Relaxed structures: R-3m Sr2NBr(0001) on I41/amd ZrSiO4(100)

6 cells of Sr2NBr(0001) on 2 of ZrSiO4(100), with [1-100] along [010]; the film is strained by +1.8% and −2.8% in the plane and +0.4% along its normal. The learned potential PET-MAD placed the film on the substrate, for up to three pairs of terminations. DFT then relaxed up to 6 Å on each side of the interface, with the rest of the substrate held and the rest of the film rigid, and the same atoms of each slab alone.

The interface (18 Br, 18 N, 96 O, 24 Si, 36 Sr and 24 Zr atoms), relaxed in r2SCAN+rVV10:
216
Lattice="0 6.6055 0 -11.9793 0 0 0 0 56" pbc="T T F"
O -7.23 3.301 6.709
O -1.24 3.301 6.709
O -6.248 6.604 6.707
O -0.259 6.604 6.707
O -8.592 1.187 7.753
O -2.603 1.187 7.753
O -10.872 2.111 7.751
O -4.883 2.111 7.751
Si -6.021 3.301 7.766
Si -0.032 3.301 7.766
O -10.873 4.492 7.75
O -4.884 4.492 7.75
O -8.594 5.413 7.75
O -2.605 5.413 7.75
Si -7.455 6.603 7.767
Si -1.465 6.603 7.767
Zr -8.914 3.301 7.928
Zr -2.924 3.301 7.928
Zr -10.554 6.603 7.927
Zr -4.564 6.603 7.927
O -6.999 3.302 9.115
O -1.009 3.302 9.115
O -6.476 6.604 9.114
O -0.487 6.604 9.114
O -9.387 3.302 9.965
O -3.398 3.302 9.965
O -10.081 6.604 9.965
O -4.091 6.604 9.965
Zr -6.009 0 11.178
Zr -0.019 0 11.178
O -7.924 1.22 11.185
O -1.935 1.22 11.185
O -11.543 2.082 11.185
O -5.554 2.082 11.185
Si -10.474 3.302 11.181
Zr -7.467 3.303 11.178
Si -4.484 3.302 11.181
Zr -1.478 3.303 11.178
O -11.543 4.522 11.186
O -5.553 4.522 11.186
O -7.923 5.385 11.186
O -1.933 5.385 11.186
Si -8.993 6.604 11.181
Si -3.003 6.604 11.181
O -10.058 0 12.4
O -4.068 0 12.4
O -9.409 3.303 12.4
O -3.419 3.303 12.4
O -6.414 0 13.266
O -0.424 0 13.266
O -7.063 3.303 13.266
O -1.073 3.303 13.266
Zr -10.482 0 14.485
Si -7.487 0 14.485
Zr -4.492 0 14.485
Si -1.497 0 14.485
O -8.56 1.218 14.485
O -2.571 1.218 14.485
O -10.906 2.085 14.485
O -4.917 2.085 14.485
Zr -8.985 3.303 14.485
Si -5.99 3.303 14.485
Zr -2.995 3.303 14.485
Si 0 3.303 14.485
O -10.906 4.521 14.485
O -4.917 4.521 14.485
O -8.56 5.387 14.485
O -2.571 5.387 14.485
O -6.414 0 15.703
O -0.424 0 15.703
O -7.063 3.303 15.703
O -1.073 3.303 15.703
O -10.058 0 16.569
O -4.068 0 16.569
O -9.409 3.303 16.569
O -3.419 3.303 16.569
Si -8.985 0 17.787
Zr -5.99 0 17.787
Si -2.995 0 17.787
Zr 0 0 17.787
O -7.911 1.218 17.787
O -1.922 1.218 17.787
O -11.555 2.085 17.787
O -5.565 2.085 17.787
Si -10.482 3.303 17.787
Zr -7.487 3.303 17.787
Si -4.492 3.303 17.787
Zr -1.497 3.303 17.787
O -11.555 4.521 17.787
O -5.565 4.521 17.787
O -7.911 5.387 17.787
O -1.922 5.387 17.787
O -10.058 0 19.005
O -4.068 0 19.005
O -9.409 3.303 19.005
O -3.419 3.303 19.005
O -6.414 0 19.872
O -0.424 0 19.872
O -7.063 3.303 19.872
O -1.073 3.303 19.872
Zr -10.463 0.001 21.088
Si -7.479 0.001 21.091
Zr -4.475 0 21.096
Si -1.491 0.001 21.09
O -8.546 1.223 21.089
O -2.558 1.223 21.094
O -10.921 2.081 21.088
O -4.929 2.083 21.095
Zr -9.003 3.305 21.092
Si -5.998 3.305 21.09
Zr -3.011 3.306 21.087
Si -0.006 3.304 21.09
O -10.917 4.524 21.083
O -4.928 4.525 21.081
O -8.55 5.388 21.085
O -2.559 5.386 21.082
O -7.091 3.319 22.303
O -1.091 3.31 22.309
O -6.39 6.601 22.308
O -0.401 6.597 22.305
O -3.472 3.342 23.143
O -9.998 6.604 23.148
O -9.478 3.308 23.152
O -4.008 6.578 23.162
Zr -11.919 0.003 24.341
Zr -7.544 3.305 24.347
Zr -1.565 3.305 24.349
Zr -5.93 0.018 24.355
O -5.579 2.113 24.413
Si -3.028 0.005 24.501
O -7.898 1.203 24.488
O -1.907 1.208 24.455
O -11.573 2.104 24.52
Si -10.451 3.31 24.496
Si -4.468 3.321 24.467
O -11.609 4.481 24.516
O -5.617 4.493 24.527
O -7.858 5.433 24.511
Si -9.014 6.6 24.482
O -1.872 5.437 24.552
O -9.23 3.364 25.546
O -3.277 3.351 25.544
O -10.221 6.538 25.544
O -4.234 6.601 25.57
Br -6.389 1.797 27.655
Br -2.149 1.592 27.825
Br -10.375 1.838 27.949
Sr -4.287 2.755 29.816
Sr -8.319 2.789 29.89
Sr -6.31 6.174 29.904
Sr -0.335 2.771 29.974
Sr -2.312 6.137 29.983
Sr -10.32 6.158 29.951
N -8.288 0.608 31.241
N -4.331 0.609 31.221
N -6.296 3.944 31.2
N -0.328 0.595 31.321
N -2.348 3.917 31.262
N -10.298 3.957 31.316
Sr -10.293 1.734 32.61
Sr -6.303 1.744 32.56
Sr -2.34 1.731 32.608
Sr -8.299 5.022 32.573
Sr -4.334 5.001 32.556
Sr -0.315 5.015 32.621
Br -8.309 2.774 34.9
Br -4.316 2.774 34.9
Br -0.323 2.774 34.9
Br -10.305 6.077 34.9
Br -6.312 6.077 34.9
Br -2.319 6.077 34.9
Sr -8.307 0.565 37.221
Sr -4.314 0.565 37.221
Sr -0.321 0.565 37.221
Sr -10.304 3.868 37.221
Sr -6.311 3.868 37.221
Sr -2.318 3.868 37.221
N -10.304 1.674 38.557
N -6.311 1.674 38.557
N -2.318 1.674 38.557
N -8.308 4.977 38.557
N -4.314 4.977 38.557
N -0.321 4.977 38.557
Sr -8.307 2.782 39.893
Sr -4.314 2.782 39.893
Sr -0.321 2.782 39.893
Sr -10.304 6.085 39.893
Sr -6.311 6.085 39.893
Sr -2.318 6.085 39.893
Br -8.309 0.572 42.214
Br -4.316 0.572 42.214
Br -0.323 0.572 42.214
Br -10.305 3.875 42.214
Br -6.312 3.875 42.214
Br -2.319 3.875 42.214
Sr -10.304 1.613 44.528
Sr -6.311 1.613 44.528
Sr -2.318 1.613 44.528
Sr -8.308 4.95 44.54
Sr -4.315 4.95 44.54
Sr -0.322 4.95 44.54
N -8.313 2.747 45.848
N -4.32 2.747 45.848
N -0.327 2.747 45.848
N -10.31 6.013 45.857
N -6.317 6.013 45.857
N -2.324 6.013 45.857
Sr -8.308 0.591 47.246
Sr -4.315 0.591 47.246
Sr -0.322 0.591 47.246
Sr -10.304 3.792 47.171
Sr -6.311 3.792 47.171
Sr -2.318 3.792 47.171
Br -10.305 1.617 49.353
Br -6.312 1.617 49.353
Br -2.319 1.617 49.353

The strained slab of R-3m Sr2NBr(0001) alone (18 Br, 18 N and 36 Sr atoms), relaxed in r2SCAN+rVV10:
72
Lattice="0 6.6055 0 -11.9793 0 0 0 0 35.84" pbc="T T F"
Br -2.32 1.749 7.136
Br -10.306 1.751 7.136
Br -6.312 1.753 7.136
Sr -8.309 2.778 9.238
Sr -4.314 2.779 9.239
Sr -0.323 2.779 9.239
Sr -10.305 6.183 9.315
Sr -6.312 6.183 9.314
Sr -2.318 6.182 9.316
N -8.309 0.624 10.626
N -4.316 0.625 10.628
N -0.323 0.624 10.628
N -10.306 3.957 10.615
N -6.313 3.958 10.616
N -2.32 3.957 10.615
Sr -8.308 5.025 11.941
Sr -4.316 5.025 11.941
Sr -0.322 5.025 11.941
Sr -10.305 1.757 11.957
Sr -6.311 1.757 11.956
Sr -2.318 1.757 11.957
Br -8.308 2.794 14.263
Br -4.315 2.794 14.263
Br -0.322 2.794 14.263
Br -10.304 6.096 14.263
Br -6.311 6.096 14.263
Br -2.318 6.096 14.263
Sr -8.306 0.585 16.584
Sr -4.313 0.585 16.584
Sr -0.32 0.585 16.584
Sr -10.303 3.888 16.584
Sr -6.31 3.888 16.584
Sr -2.317 3.888 16.584
N -10.303 1.694 17.92
N -6.31 1.694 17.92
N -2.317 1.694 17.92
N -8.306 4.997 17.92
N -4.313 4.997 17.92
N -0.32 4.997 17.92
Sr -8.306 2.802 19.256
Sr -4.313 2.802 19.256
Sr -0.32 2.802 19.256
Sr -10.303 6.105 19.256
Sr -6.31 6.105 19.256
Sr -2.317 6.105 19.256
Br -8.308 0.592 21.577
Br -4.315 0.592 21.577
Br -0.322 0.592 21.577
Br -10.304 3.894 21.577
Br -6.311 3.894 21.577
Br -2.318 3.894 21.577
Sr -10.303 1.632 23.891
Sr -6.31 1.632 23.891
Sr -2.317 1.632 23.891
Sr -8.307 4.97 23.903
Sr -4.314 4.97 23.903
Sr -0.321 4.97 23.903
N -8.312 2.767 25.211
N -4.319 2.767 25.211
N -0.326 2.767 25.211
N -10.309 6.033 25.22
N -6.316 6.033 25.22
N -2.323 6.033 25.22
Sr -10.303 3.812 26.534
Sr -6.31 3.812 26.534
Sr -2.317 3.812 26.534
Sr -8.307 0.61 26.61
Sr -4.314 0.61 26.61
Sr -0.321 0.61 26.61
Br -10.304 1.637 28.716
Br -6.311 1.637 28.716
Br -2.318 1.637 28.716
